Relaxed structures: Fm-3m LiF(100) on R-3m LiCoO2(10-14)

2 cells of LiF(100) on 1 of LiCoO2(10-14), with [011] along [1-210]; the film is strained by +0.6% and −0.1% in the plane and +0.1% along its normal. The learned potential PET-MAD placed the film on the substrate, for up to three pairs of terminations. DFT then relaxed up to 6 Å on each side of the interface, with the rest of the substrate held and the rest of the film rigid, and the same atoms of each slab alone.

The interface (9 Co, 18 F, 27 Li and 18 O atoms), relaxed in r2SCAN+rVV10:
72
Lattice="2.8031 0 0 0 5.641 0 0 0 48" pbc="T T F"
Li 0.001 0.209 7.04
O 1.403 1.705 7.042
Co 0.001 2.945 7.145
O 1.403 4.269 7.159
Li 1.399 1.497 9.049
O 0 3.083 8.971
Co 1.402 4.366 9.079
O 0.001 0.011 9.174
O 1.401 4.445 11.005
Co 0 0.104 11.082
Li 0 2.925 11.082
O 1.401 1.405 11.159
O 0 0.197 12.993
Co 1.401 1.497 13.07
O 0 2.798 13.147
Li 1.401 4.318 13.07
O 1.401 1.59 14.981
Li 0 0.07 15.058
Co 0 2.89 15.058
O 1.401 4.191 15.135
Li 1.401 1.462 17.047
O 0 2.983 16.97
Co 1.401 4.283 17.047
O 0 5.584 17.123
Co 0 0.03 19.036
Li 2.801 2.85 19.029
O 1.402 4.374 18.956
O 1.402 1.33 19.125
O 0 0.117 20.938
Co 1.402 1.405 21.037
O 0 2.696 21.136
Li 1.397 4.242 21.06
O 1.402 1.488 22.954
Co 0 2.805 22.998
O 1.401 4.074 23.036
Li 2.8 5.531 23.003
Li 1.401 1.313 24.989
F 0 2.767 25.001
Li 1.4 4.245 24.988
F 2.802 5.613 25.058
F 1.401 1.376 27.017
Li 2.801 2.776 27.03
F 1.401 4.178 27.012
Li 2.801 5.598 27.017
Li 1.4 1.364 29.009
F 2.802 2.776 29.012
Li 1.399 4.185 29.009
F 2.802 5.595 29.007
F 1.4 1.363 30.999
Li 2.802 2.773 30.999
F 1.4 4.184 30.999
Li 2.802 5.594 30.999
Li 1.4 1.363 32.983
F 2.802 2.773 32.983
Li 1.4 4.184 32.983
F 2.802 5.594 32.983
F 1.4 1.363 34.968
Li 2.802 2.773 34.968
F 1.4 4.184 34.968
Li 2.802 5.594 34.968
Li 1.4 1.363 36.952
F 2.802 2.773 36.952
Li 1.4 4.184 36.952
F 2.802 5.594 36.952
F 1.403 1.363 38.938
Li 0.003 2.775 38.949
F 1.403 4.183 38.938
Li 0.003 5.596 38.949
Li 1.402 1.361 40.88
Li 1.402 4.182 40.88
F 0.004 2.773 40.962
F 0.004 5.593 40.962

The strained slab of Fm-3m LiF(100) alone (18 F and 18 Li atoms), relaxed in r2SCAN+rVV10:
36
Lattice="2.8031 0 0 0 5.641 0 0 0 30.24" pbc="T T F"
Li 1.398 1.347 7.215
F 2.803 2.76 7.156
Li 1.4 4.167 7.215
F 2.803 5.58 7.156
F 1.401 1.35 9.165
Li 2.802 2.76 9.154
F 1.401 4.17 9.165
Li 2.801 5.58 9.153
Li 1.398 1.349 11.149
F 2.802 2.761 11.149
F 2.802 5.582 11.15
Li 1.398 4.171 11.15
F 1.399 1.352 13.137
Li 2.8 2.762 13.137
F 1.399 4.173 13.137
Li 2.8 5.583 13.137
Li 1.399 1.352 15.121
F 2.8 2.762 15.121
Li 1.399 4.173 15.121
F 2.8 5.583 15.121
F 1.399 1.352 17.106
Li 2.8 2.762 17.106
F 1.399 4.173 17.106
Li 2.8 5.583 17.106
Li 1.399 1.352 19.09
F 2.8 2.762 19.09
Li 1.399 4.173 19.09
F 2.8 5.583 19.09
F 1.402 1.351 21.076
Li 0.002 2.764 21.087
F 1.402 4.172 21.076
Li 0.002 5.584 21.087
Li 1.4 1.35 23.018
Li 1.4 4.17 23.018
F 0.002 2.762 23.1
F 0.002 5.582 23.1
